Relaxed point defects in TiSnO3 (R-3)

Each is one defect in a periodic cell, named by the atoms that it adds and removes. Nearby atoms may have rearranged, and its site needn't be the most stable one. Unless it was free, the lattice is the bulk crystal's, which may come from another functional.

O in place of one Sn atom (O37Sn11Ti12, charge -1, atomic moments summing to 0.8 μB), loosely relaxed in r2SCAN+rVV10:
60
Lattice="5.0615 -8.7667 0 -2.5307 -7.3056 6.8473 -7.5922 -1.4611 -6.8473" pbc="T T T"
O -4.242 -4.481 -4.494
O -4.163 -10.105 -4.434
O -1.672 -8.844 -4.392
O -4.342 -7.278 -4.417
O -6.712 -5.709 -4.411
O -6.872 -2.883 -4.401
Ti -2.547 -4.277 -3.527
Ti -2.563 -10.198 -3.355
Ti -5.04 -5.828 -3.36
Ti -5.108 -8.769 -3.306
Ti 0.005 -8.767 -3.311
Ti -7.592 -4.363 -3.308
O -0.86 -4.37 -2.51
O -3.237 -2.889 -2.365
O -3.289 -11.662 -2.269
O -6.012 -10.104 -2.327
O -3.467 -8.833 -2.256
O 1.615 -8.843 -2.319
O -5.836 -7.288 -2.29
O -0.761 -7.261 -2.307
O -8.509 -5.72 -2.284
O -3.434 -5.684 -2.323
O -5.959 -4.428 -2.252
O -0.915 -10.106 -2.226
Sn 2.53 -7.259 -1.265
Sn -0.044 -2.843 -1.323
Sn 0.057 -11.652 -1.182
Sn -5.095 -11.619 -1.169
Sn -7.667 -7.34 -1.204
Sn -2.587 -7.233 -1.146
O -1.267 -12.483 0.849
Sn 0.037 -5.77 1.238
Sn -5.195 -5.651 1.161
Sn -5.107 -14.662 1.27
Sn -7.659 -10.212 1.252
Sn 2.565 -10.208 1.264
O -1.561 -11.93 2.147
O -4.585 -10.192 2.219
O -1.561 -8.422 2.203
O 0.759 -10.199 2.329
O -4.24 -7.285 2.319
O 0.937 -7.342 2.336
O -1.781 -5.729 2.329
O -1.821 -14.619 2.405
O -4.211 -13.093 2.355
O 0.916 -13.021 2.362
O 3.435 -11.726 2.423
O -6.799 -8.636 2.371
Ti -0.099 -8.705 3.247
Ti -5.06 -8.75 3.256
Ti -2.552 -7.288 3.293
Ti -2.609 -13.175 3.411
Ti 2.524 -13.135 3.432
Ti 0.032 -11.647 3.455
O -0.852 -10.201 4.332
O -3.431 -8.655 4.345
O 1.8 -14.582 4.483
O -0.934 -12.983 4.486
O 1.594 -11.738 4.526
O -0.943 -7.381 4.461

O in place of one Sn atom (O37Sn11Ti12, charge -3, atomic moments summing to 0.8 μB), loosely relaxed in r2SCAN+rVV10:
60
Lattice="5.0615 -8.7667 0 -2.5307 -7.3056 6.8473 -7.5922 -1.4611 -6.8473" pbc="T T T"
O -4.185 -4.495 -4.566
O -6.903 -2.856 -4.564
O -4.211 -10.096 -4.503
O -1.657 -8.822 -4.502
O -4.346 -7.276 -4.504
O -6.74 -5.743 -4.533
Ti -2.559 -10.18 -3.49
Ti -5.068 -5.812 -3.474
Ti -7.618 -4.359 -3.452
Ti -5.1 -8.754 -3.357
Ti -2.539 -4.315 -3.433
Ti -0.008 -8.689 -3.325
O -5.934 -4.342 -2.52
O -3.285 -11.657 -2.396
O -5.842 -7.252 -2.359
O -5.952 -10.063 -2.289
O -0.987 -10.076 -2.318
O -3.453 -8.814 -2.35
O 1.582 -8.836 -2.291
O -0.781 -7.286 -2.307
O -8.478 -5.676 -2.338
O -3.502 -5.72 -2.343
O -0.946 -4.442 -2.331
O -3.278 -2.947 -2.274
Sn -5.025 -11.636 -1.185
Sn -0.056 -11.63 -1.242
Sn -2.591 -7.253 -1.182
Sn 2.512 -7.29 -1.181
Sn -7.612 -7.235 -1.188
Sn -0.053 -2.899 -1.206
O -0.895 -12.761 0.133
Sn -5.189 -5.651 1.047
Sn -5.071 -14.573 1.23
Sn -7.573 -10.172 1.219
Sn 2.451 -10.224 1.234
Sn -0.065 -5.866 1.241
O -4.549 -10.209 2.336
O -1.819 -14.573 2.385
O -4.203 -13.071 2.392
O 0.88 -13.014 2.4
O 3.39 -11.754 2.351
O -6.777 -8.655 2.41
O -1.557 -8.466 2.367
O 0.898 -7.363 2.371
O -1.812 -5.763 2.413
O -1.605 -11.791 2.49
O 0.764 -10.176 2.455
O -4.178 -7.388 2.457
Ti -5.061 -8.768 3.346
Ti -2.527 -13.066 3.374
Ti -0.093 -8.702 3.417
Ti -2.565 -7.308 3.423
Ti 2.455 -13.111 3.474
Ti -0.065 -11.646 3.477
O -3.438 -8.673 4.518
O 1.792 -14.568 4.561
O -0.912 -13.03 4.589
O 1.633 -11.738 4.578
O -0.766 -10.174 4.552
O -0.91 -7.349 4.587
